Relaxed structures: Pm-3m CsBr(110) on R-3m Tl2O(0001)

4 cells of CsBr(110) on 10 of Tl2O(0001), with [1-10] along [10-10]; the film is strained by +2.8% and +0.7% in the plane and −0.7% along its normal. The learned potential PET-MAD placed the film on the substrate, for up to three pairs of terminations. DFT then relaxed up to 6 Å on each side of the interface, with the rest of the substrate held and the rest of the film rigid, and the same atoms of each slab alone.

The interface (24 Br, 24 Cs, 40 O and 80 Tl atoms), relaxed in r2SCAN+rVV10:
168
Lattice="0 6.0838 0 -17.5625 0 0 0 0 53.76" pbc="T T F"
Tl -15.807 1.011 6.541
Tl -12.294 1.011 6.541
Tl -8.782 1.011 6.541
Tl -5.269 1.011 6.541
Tl -1.757 1.011 6.541
Tl -14.05 4.053 6.541
Tl -10.538 4.053 6.541
Tl -7.025 4.053 6.541
Tl -3.513 4.053 6.541
Tl 0 4.053 6.541
O -15.812 3.038 8.048
O -12.3 3.038 8.048
O -8.787 3.038 8.048
O -5.275 3.038 8.048
O -1.762 3.038 8.048
O -14.056 6.08 8.048
O -10.543 6.08 8.048
O -7.031 6.08 8.048
O -3.518 6.08 8.048
O -0.006 6.08 8.048
Tl -14.05 2.027 9.563
Tl -10.537 2.027 9.563
Tl -7.025 2.027 9.563
Tl -3.513 2.027 9.563
Tl 0 2.027 9.563
Tl -15.806 5.069 9.563
Tl -12.294 5.069 9.563
Tl -8.781 5.069 9.563
Tl -5.269 5.069 9.563
Tl -1.756 5.069 9.563
Tl -14.05 0 12.905
Tl -10.537 0 12.905
Tl -7.025 0 12.905
Tl -3.513 0 12.905
Tl 0 0 12.905
Tl -15.806 3.042 12.905
Tl -12.294 3.042 12.905
Tl -8.781 3.042 12.905
Tl -5.269 3.042 12.905
Tl -1.756 3.042 12.905
O -14.05 2.028 14.42
O -10.537 2.028 14.42
O -7.025 2.028 14.42
O -3.513 2.028 14.42
O 0 2.028 14.42
O -15.806 5.07 14.42
O -12.294 5.07 14.42
O -8.781 5.07 14.42
O -5.269 5.07 14.42
O -1.756 5.07 14.42
Tl -15.806 1.014 15.929
Tl -12.294 1.014 15.929
Tl -8.781 1.014 15.929
Tl -5.269 1.014 15.929
Tl -1.756 1.014 15.929
Tl -14.05 4.056 15.929
Tl -10.537 4.056 15.929
Tl -7.025 4.056 15.929
Tl -3.513 4.056 15.929
Tl 0 4.056 15.929
Tl -14.05 0 19.277
Tl -10.537 0 19.277
Tl -7.025 0 19.277
Tl -3.513 0 19.277
Tl 0 0 19.277
Tl -15.806 3.042 19.277
Tl -12.294 3.042 19.277
Tl -8.781 3.042 19.277
Tl -5.269 3.042 19.277
Tl -1.756 3.042 19.277
O -14.05 2.028 20.787
O -10.537 2.028 20.787
O -7.025 2.028 20.787
O -3.513 2.028 20.787
O 0 2.028 20.787
O -15.806 5.07 20.787
O -12.294 5.07 20.787
O -8.781 5.07 20.787
O -5.269 5.07 20.787
O -1.756 5.07 20.787
Tl -15.806 1.014 22.302
Tl -12.294 1.014 22.302
Tl -8.781 1.014 22.302
Tl -5.269 1.014 22.302
Tl -1.756 1.014 22.302
Tl -14.05 4.056 22.302
Tl -10.537 4.056 22.302
Tl -7.025 4.056 22.302
Tl -3.513 4.056 22.302
Tl 0 4.056 22.302
Tl -5.27 5.053 25.649
Tl -1.758 5.052 25.648
Tl -7.025 2.043 25.654
Tl -3.514 2.024 25.655
Tl -0.004 2.041 25.653
Tl -14.051 2.072 25.652
Tl -10.539 2.074 25.653
Tl -15.807 5.08 25.664
Tl -12.295 5.101 25.679
Tl -8.784 5.083 25.667
O -15.801 1.024 27.11
O -8.792 1.028 27.112
O -5.274 0.972 27.125
O -1.757 0.97 27.125
O -12.296 1.06 27.112
O -14.063 4.117 27.226
O -10.532 4.118 27.229
O -7.011 4.082 27.201
O -3.515 4.061 27.188
O -0.02 4.08 27.199
Tl -3.514 6.06 28.649
Tl -7.02 0.013 28.659
Tl -0.007 0.009 28.657
Tl -14.057 0.067 28.678
Tl -10.534 0.07 28.681
Tl -5.27 3.029 28.693
Tl -1.757 3.028 28.694
Tl -15.807 3.071 28.69
Tl -12.295 3.101 28.692
Tl -8.783 3.075 28.691
Cs -12.331 1.429 32.248
Cs -3.549 1.584 32.247
Br -14.524 4.502 32.172
Br -10.139 4.491 32.172
Br -5.745 4.594 32.176
Br -1.354 4.603 32.173
Cs -16.721 1.513 32.259
Cs -7.942 1.5 32.26
Br -14.526 1.493 35.162
Br -10.138 1.486 35.162
Br -5.744 1.526 35.162
Br -1.356 1.531 35.161
Cs -12.332 4.523 35.171
Cs -7.941 4.547 35.171
Cs -16.721 4.555 35.17
Cs -3.55 4.58 35.171
Cs -16.723 1.511 38.146
Cs -12.332 1.511 38.146
Cs -7.941 1.511 38.146
Cs -3.551 1.511 38.146
Br -14.527 4.553 38.146
Br -10.136 4.553 38.146
Br -5.746 4.553 38.146
Br -1.355 4.553 38.146
Br -14.527 1.511 41.144
Br -10.136 1.511 41.144
Br -5.746 1.511 41.144
Br -1.355 1.511 41.144
Cs -16.723 4.553 41.144
Cs -12.332 4.553 41.144
Cs -7.941 4.553 41.144
Cs -3.551 4.553 41.144
Cs -16.711 1.52 44.151
Cs -12.32 1.52 44.151
Cs -7.93 1.52 44.151
Cs -3.539 1.52 44.151
Br -14.537 4.55 44.156
Br -10.147 4.55 44.156
Br -5.756 4.55 44.156
Br -1.365 4.55 44.156
Cs -16.723 4.552 47.135
Cs -12.332 4.552 47.135
Cs -7.942 4.552 47.135
Cs -3.551 4.552 47.135
Br -14.527 1.506 47.152
Br -10.137 1.506 47.152
Br -5.746 1.506 47.152
Br -1.355 1.506 47.152

The strained slab of Pm-3m CsBr(110) alone (24 Br and 24 Cs atoms), relaxed in r2SCAN+rVV10:
48
Lattice="0 6.0838 0 -17.5625 0 0 0 0 28.8" pbc="T T F"
Cs -16.721 1.51 6.912
Cs -12.313 1.527 6.908
Cs -7.931 1.516 6.91
Cs -3.551 1.514 6.903
Br -14.53 4.561 6.892
Br -10.137 4.565 6.887
Br -5.748 4.554 6.88
Br -1.359 4.551 6.887
Br -14.525 1.522 9.887
Br -10.133 1.523 9.884
Br -5.751 1.515 9.883
Br -1.364 1.517 9.881
Cs -16.72 4.562 9.898
Cs -12.337 4.577 9.893
Cs -7.939 4.562 9.893
Cs -3.552 4.556 9.893
Cs -16.724 1.519 12.915
Cs -12.333 1.519 12.915
Cs -7.942 1.519 12.915
Cs -3.552 1.519 12.915
Br -14.528 4.561 12.915
Br -10.138 4.561 12.915
Br -5.747 4.561 12.915
Br -1.357 4.561 12.915
Br -14.528 1.519 15.912
Br -10.138 1.519 15.912
Br -5.747 1.519 15.912
Br -1.357 1.519 15.912
Cs -16.724 4.561 15.912
Cs -12.333 4.561 15.912
Cs -7.942 4.561 15.912
Cs -3.552 4.561 15.912
Cs -16.712 1.527 18.92
Cs -12.322 1.527 18.92
Cs -7.931 1.527 18.92
Cs -3.54 1.527 18.92
Br -14.538 4.558 18.924
Br -10.148 4.558 18.924
Br -5.757 4.558 18.924
Br -1.367 4.558 18.924
Br -14.529 1.514 21.92
Br -10.138 1.514 21.92
Br -5.747 1.514 21.92
Br -1.357 1.514 21.92
Cs -16.724 4.56 21.904
Cs -12.334 4.56 21.904
Cs -7.943 4.56 21.904
Cs -3.552 4.56 21.904

The interface (24 Br, 24 Cs, 40 O and 80 Tl atoms), relaxed in r2SCAN+rVV10:
168
Lattice="0 6.0838 0 -17.5625 0 0 0 0 56" pbc="T T F"
Tl -15.805 1.016 7.583
Tl -12.293 1.016 7.583
Tl -8.78 1.016 7.583
Tl -5.268 1.016 7.583
Tl -1.755 1.016 7.583
Tl -14.049 4.058 7.583
Tl -10.537 4.058 7.583
Tl -7.024 4.058 7.583
Tl -3.511 4.058 7.583
Tl 0.001 4.058 7.583
O -14.055 0.001 9.09
O -10.542 0.001 9.09
O -7.029 0.001 9.09
O -3.517 0.001 9.09
O -0.005 0.001 9.09
O -15.811 3.043 9.09
O -12.298 3.043 9.09
O -8.786 3.043 9.09
O -5.273 3.043 9.09
O -1.761 3.043 9.09
Tl -14.049 2.033 10.607
Tl -10.536 2.033 10.607
Tl -7.024 2.033 10.607
Tl -3.511 2.033 10.607
Tl 0.001 2.033 10.607
Tl -15.805 5.074 10.607
Tl -12.293 5.074 10.607
Tl -8.78 5.074 10.607
Tl -5.268 5.074 10.607
Tl -1.755 5.074 10.607
Tl -15.806 1.014 14.039
Tl -12.294 1.014 14.039
Tl -8.781 1.014 14.039
Tl -5.269 1.014 14.039
Tl -1.756 1.014 14.039
Tl -14.05 4.056 14.039
Tl -10.537 4.056 14.039
Tl -7.025 4.056 14.039
Tl -3.513 4.056 14.039
Tl 0 4.056 14.039
O -14.05 0 15.549
O -10.537 0 15.549
O -7.025 0 15.549
O -3.513 0 15.549
O 0 0 15.549
O -15.806 3.042 15.549
O -12.294 3.042 15.549
O -8.781 3.042 15.549
O -5.269 3.042 15.549
O -1.756 3.042 15.549
Tl -14.05 2.028 17.064
Tl -10.537 2.028 17.064
Tl -7.025 2.028 17.064
Tl -3.513 2.028 17.064
Tl 0 2.028 17.064
Tl -15.806 5.07 17.064
Tl -12.294 5.07 17.064
Tl -8.781 5.07 17.064
Tl -5.269 5.07 17.064
Tl -1.756 5.07 17.064
Tl -14.05 0 20.4
Tl -10.537 0 20.4
Tl -7.025 0 20.4
Tl -3.513 0 20.4
Tl 0 0 20.4
Tl -15.806 3.042 20.4
Tl -12.294 3.042 20.4
Tl -8.781 3.042 20.4
Tl -5.269 3.042 20.4
Tl -1.756 3.042 20.4
O -14.05 2.028 21.915
O -10.537 2.028 21.915
O -7.025 2.028 21.915
O -3.513 2.028 21.915
O 0 2.028 21.915
O -15.806 5.07 21.915
O -12.294 5.07 21.915
O -8.781 5.07 21.915
O -5.269 5.07 21.915
O -1.756 5.07 21.915
Tl -15.806 1.014 23.425
Tl -12.294 1.014 23.425
Tl -8.781 1.014 23.425
Tl -5.269 1.014 23.425
Tl -1.756 1.014 23.425
Tl -14.05 4.056 23.425
Tl -10.537 4.056 23.425
Tl -7.025 4.056 23.425
Tl -3.513 4.056 23.425
Tl 0 4.056 23.425
Tl -15.798 2.999 26.82
Tl -12.281 3.002 26.822
Tl -17.554 6.075 26.838
Tl -14.04 6.059 26.832
Tl -10.525 6.081 26.84
Tl -7.013 0.029 26.854
Tl -3.504 0.025 26.852
Tl -8.766 3.034 26.856
Tl -1.75 3.028 26.85
Tl -5.259 3.051 26.876
O -15.799 4.996 28.302
O -12.279 5.001 28.301
O -1.754 5.046 28.304
O -8.762 5.056 28.304
O -5.26 5.085 28.312
O -17.534 2.028 28.385
O -14.042 2.013 28.362
O -10.545 2.033 28.392
O -7.023 2.067 28.439
O -3.49 2.062 28.434
Tl -17.54 4.037 29.83
Tl -14.04 4.006 29.814
Tl -10.538 4.047 29.835
Tl -15.792 0.973 29.872
Tl -12.286 0.979 29.873
Tl -8.777 1.026 29.887
Tl -1.738 1.018 29.884
Tl -5.257 1.051 29.898
Tl -7.022 4.107 29.872
Tl -3.491 4.1 29.867
Br -7.371 2.364 33.365
Br -2.996 2.377 33.366
Br -16.165 2.475 33.369
Br -11.762 2.461 33.366
Cs -9.56 5.448 33.425
Cs -5.186 5.39 33.42
Cs -13.967 5.537 33.416
Cs -0.802 5.47 33.426
Cs -13.962 2.446 36.328
Cs -9.574 2.414 36.33
Cs -5.182 2.392 36.333
Cs -0.793 2.421 36.331
Br -16.159 5.481 36.348
Br -11.768 5.476 36.346
Br -7.377 5.44 36.352
Br -2.989 5.444 36.351
Br -16.159 2.418 39.316
Br -11.768 2.418 39.316
Br -7.378 2.418 39.316
Br -2.987 2.418 39.316
Cs -13.964 5.46 39.316
Cs -9.573 5.46 39.316
Cs -5.183 5.46 39.316
Cs -0.792 5.46 39.316
Cs -13.964 2.418 42.314
Cs -9.573 2.418 42.314
Cs -5.183 2.418 42.314
Cs -0.792 2.418 42.314
Br -16.159 5.46 42.314
Br -11.768 5.46 42.314
Br -7.378 5.46 42.314
Br -2.987 5.46 42.314
Br -16.169 2.415 45.326
Br -11.778 2.415 45.326
Br -7.388 2.415 45.326
Br -2.997 2.415 45.326
Cs -13.952 5.469 45.321
Cs -9.562 5.469 45.321
Cs -5.171 5.469 45.321
Cs -0.78 5.469 45.321
Cs -13.964 2.417 48.306
Cs -9.574 2.417 48.306
Cs -5.183 2.417 48.306
Cs -0.793 2.417 48.306
Br -16.159 5.455 48.322
Br -11.769 5.455 48.322
Br -7.378 5.455 48.322
Br -2.987 5.455 48.322
